Relaxed structures from a DFT study of SiH2(NHtBu)2 adsorbed on Si(100)-(2×1), with one OH and one H on each dimer, and every OH on the same side of the row

They can include metastable forms and reference structures, such as a clean host or a free molecule. Learned potentials proposed many of the starting structures, and made any amorphous part.

The free adsorbate (C8H22N2Si), relaxed in r2SCAN+rVV10:
33
C8H22N2Si
Si -0.901 -1.085 -0.192
H -1.886 -2.011 -0.821
H -1.148 -1.1 1.28
C 2.133 -2.621 1.031
C 1.932 -1.572 -0.069
C 2.997 -1.752 -1.152
C 2.046 -0.175 0.534
N 0.608 -1.733 -0.689
H 3.12 -2.529 1.491
H 1.377 -2.505 1.809
H 2.044 -3.629 0.618
H 2.87 -1.005 -1.936
H 4 -1.655 -0.733
H 2.917 -2.742 -1.607
H 3.023 -0.054 1.005
H 1.283 -0.011 1.298
H 1.927 0.592 -0.232
H 0.536 -2.616 -1.177
C -1.908 2.768 -1.109
C -1.806 1.643 -0.083
C -3.212 1.154 0.274
C -1.106 2.163 1.179
N -1.03 0.549 -0.682
H -0.914 3.128 -1.384
H -2.413 2.419 -2.012
H -2.471 3.611 -0.704
H -3.726 0.791 -0.617
H -3.169 0.34 1.001
H -3.802 1.961 0.714
H -0.105 2.522 0.935
H -1.01 1.364 1.918
H -1.668 2.982 1.635
H -0.54 0.811 -1.523
